Relaxed structures: P21/c ZrO2(11-1) on Immm Li2PdO2(001)

1 cell of ZrO2(11-1) on 4 of Li2PdO2(001), with [1-10] along [210]; the film is strained by +4.6% and −4.1% in the plane and −0.1% along its normal. The learned potential PET-MAD placed the film on the substrate, for up to three pairs of terminations. DFT then relaxed up to 6 Å on each side of the interface, with the rest of the substrate held and the rest of the film rigid, and the same atoms of each slab alone.

The interface (40 Li, 88 O, 20 Pd and 24 Zr atoms), relaxed in r2SCAN+rVV10:
172
Lattice="5.9769 3.7321 0 -5.9769 3.7321 0 0 0 53.76" pbc="T T F"
Li -1.5 1.86 6.513
Li 1.488 1.86 6.513
Li -1.5 5.592 6.513
Li 1.488 5.592 6.513
O -4.485 3.725 6.644
O -1.496 3.725 6.644
O 1.492 3.725 6.644
O 4.481 3.725 6.644
Pd -2.989 3.728 7.997
Pd -0.001 3.728 7.997
Pd 2.988 3.728 7.997
Pd 0 7.46 7.997
O -4.484 3.729 9.399
O -1.495 3.729 9.399
O 1.493 3.729 9.399
O 4.482 3.729 9.399
Li -1.495 1.862 9.866
Li 1.493 1.862 9.866
Li -1.495 5.594 9.866
Li 1.493 5.594 9.866
Li -2.986 3.729 10.749
Li 0.002 3.729 10.749
Li 2.991 3.729 10.749
Li 0.002 7.461 10.749
O 0 1.863 11.203
O -2.988 5.595 11.203
O 0 5.595 11.203
O 2.989 5.595 11.203
Pd -1.494 1.866 12.585
Pd 1.494 1.866 12.585
Pd -1.494 5.598 12.585
Pd 1.494 5.598 12.585
O -2.988 1.866 13.972
O 0 1.866 13.972
O 2.988 1.866 13.972
O 0 5.598 13.972
Li 0 0 14.418
Li -2.988 3.732 14.418
Li 0 3.732 14.418
Li 2.989 3.732 14.418
Li -1.494 1.866 15.331
Li 1.494 1.866 15.331
Li -1.494 5.598 15.331
Li 1.494 5.598 15.331
O -4.483 3.732 15.777
O -1.494 3.732 15.777
O 1.494 3.732 15.777
O 4.483 3.732 15.777
Pd 0 0 17.164
Pd -2.988 3.732 17.164
Pd 0 3.732 17.164
Pd 2.989 3.732 17.164
O -4.483 3.732 18.551
O -1.494 3.732 18.551
O 1.494 3.732 18.551
O 4.483 3.732 18.551
Li -1.494 1.866 18.997
Li 1.494 1.866 18.997
Li -1.494 5.598 18.997
Li 1.494 5.598 18.997
Li 0 0 19.911
Li -2.988 3.732 19.911
Li 0 3.732 19.911
Li 2.988 3.732 19.911
O -2.988 1.866 20.357
O 0 1.866 20.357
O 2.988 1.866 20.357
O 0 5.598 20.357
Pd -1.494 1.866 21.744
Pd 1.494 1.866 21.744
Pd -1.494 5.598 21.744
Pd 1.494 5.598 21.744
O -2.988 1.868 23.131
O 0 1.872 23.129
O 2.986 1.869 23.131
O 0.001 5.599 23.124
Li -2.982 3.734 23.583
Li -0.011 3.736 23.576
Li 3.004 3.735 23.584
Li 5.97 3.735 23.593
Li -1.492 1.862 24.488
Li 1.484 1.877 24.472
Li -1.485 5.595 24.467
Li 1.493 5.612 24.465
O -4.526 3.741 24.949
O -1.517 3.736 24.925
O 4.528 3.71 24.943
O 1.507 3.756 24.927
Pd 3.013 3.745 26.317
Pd -3.024 3.775 26.321
Pd 0.006 3.781 26.31
Pd 0.009 7.432 26.383
O 1.522 3.877 27.589
O -4.481 3.713 27.728
O -1.561 3.769 27.663
Li -1.237 1.84 27.849
O 4.469 3.697 27.799
Li 2.047 5.631 27.772
Li -1.218 5.586 27.895
Li 1.544 1.996 27.953
O -0.057 2.417 29.158
O -2.816 1.828 29.441
O 2.908 1.927 29.458
O -0.502 5.345 29.692
Zr -1.653 3.632 29.882
Zr 3.978 3.559 30.038
O 0.002 0.162 30.541
Zr 1.281 5.903 30.492
Zr 1.137 1.861 30.63
O 1.955 3.929 30.99
O -3.463 3.753 31.157
O -0.657 2.913 31.54
O 4.036 3.007 32.119
O 0.9 5.826 32.541
O 1.397 1.901 32.764
Zr 2.276 3.891 33.108
O -2.642 1.831 33.322
Zr -3.88 3.698 33.35
Zr -0.684 2.395 33.522
O -1.943 4.215 33.582
Zr -0.898 5.897 33.706
O -0.048 0.409 34.147
O 0.513 3.958 34.284
O 3.291 2.954 34.639
O -3.887 3.347 35.355
O -1.079 2.359 35.717
O -0.562 5.876 35.85
Zr 0.284 0.425 36.272
O 1.349 2.082 36.525
Zr 0.102 3.927 36.499
O 2.067 4.461 36.63
Zr 3.315 2.616 36.658
Zr -2.842 2.385 36.886
O -2 4.398 37.306
O 4.496 4.186 37.438
O -4.65 3.196 37.801
O 0.126 3.589 38.517
O 2.933 2.601 38.879
O -2.526 2.386 39.013
Zr -1.68 4.398 39.434
Zr 4.114 4.169 39.661
O -0.616 6.056 39.687
O 0.103 0.97 39.792
Zr 1.351 6.59 39.82
Zr 1.17 2.627 40.048
O 2.012 4.64 40.469
O -3.446 4.428 40.6
O -0.638 3.437 40.963
O 4.138 3.83 41.68
O 0.968 6.575 42.042
O 1.486 2.621 42.152
Zr 2.322 4.627 42.585
Zr -3.826 4.429 42.812
O -2.611 2.547 42.893
O -1.844 4.931 42.907
Zr -0.63 3.041 42.995
Zr -0.789 6.599 43.194
O 0.071 1.142 43.646
O 0.557 4.638 43.756
O 3.307 3.573 44.124
O -3.74 4.219 44.844
O -0.963 3.06 45.168
O -0.448 6.608 45.267
Zr 0.374 1.136 45.921
Zr 0.146 4.652 45.853
O 2.118 5.196 46.048
Zr 3.41 3.321 46.104
O 1.371 2.872 46.42
Zr -2.867 3.223 46.35
O -1.718 5.033 46.815
O -1.469 1.073 46.876
O -4.484 3.889 47.264

The strained slab of P21/c ZrO2(11-1) alone (48 O and 24 Zr atoms), relaxed in r2SCAN+rVV10:
72
Lattice="5.9769 3.7321 0 -5.9769 3.7321 0 0 0 32" pbc="T T F"
O -0.054 2.901 6.901
O -2.82 1.767 7.342
O 2.898 1.99 7.287
O 0.074 0.193 7.757
Zr -1.681 3.57 7.806
Zr 4.005 3.473 8.048
O -0.685 5.335 8.088
Zr 1.058 1.935 8.24
Zr 1.285 5.875 8.298
O 1.897 3.917 8.89
O -3.567 3.729 8.99
O -0.802 2.58 9.319
O 4.115 3.217 10.03
O 0.878 5.883 10.39
O 1.372 1.921 10.517
Zr 2.232 3.917 10.964
Zr -3.905 3.745 11.16
O -2.693 1.855 11.252
Zr -0.714 2.363 11.349
O -1.931 4.248 11.256
Zr -0.88 5.894 11.573
O -0.043 0.434 12.003
O 0.466 3.961 12.111
O 3.284 2.959 12.477
O -3.894 3.352 13.194
O -1.086 2.365 13.555
O -0.569 5.882 13.689
Zr 0.277 0.43 14.11
Zr 0.095 3.933 14.337
O 1.342 2.088 14.363
Zr 3.308 2.622 14.496
O 2.061 4.466 14.468
Zr -2.849 2.391 14.724
O -2.007 4.404 15.145
O 4.489 4.192 15.277
O -4.657 3.201 15.639
O 0.119 3.594 16.356
O 2.926 2.607 16.718
O -2.533 2.392 16.851
Zr -1.687 4.404 17.273
Zr 4.107 4.175 17.5
O -0.622 6.061 17.526
O 0.096 0.976 17.631
Zr 1.344 6.596 17.659
Zr 1.163 2.633 17.887
O 2.005 4.646 18.307
O -3.453 4.433 18.439
O -0.645 3.443 18.802
O 4.131 3.836 19.518
O 0.961 6.581 19.88
O 1.479 2.627 19.99
Zr 2.316 4.632 20.423
O -2.618 2.553 20.731
Zr -3.833 4.435 20.65
O -1.851 4.937 20.745
Zr -0.637 3.047 20.833
Zr -0.796 6.604 21.032
O 0.064 1.147 21.484
O 0.55 4.644 21.595
O 3.3 3.579 21.963
O -3.747 4.224 22.682
O -0.97 3.066 23.006
O -0.455 6.614 23.105
Zr 0.139 4.658 23.692
Zr 0.367 1.142 23.759
Zr 3.403 3.327 23.943
O 2.111 5.201 23.887
Zr -2.874 3.228 24.189
O 1.364 2.877 24.258
O -1.476 1.078 24.715
O -1.725 5.039 24.654
O -4.491 3.895 25.102
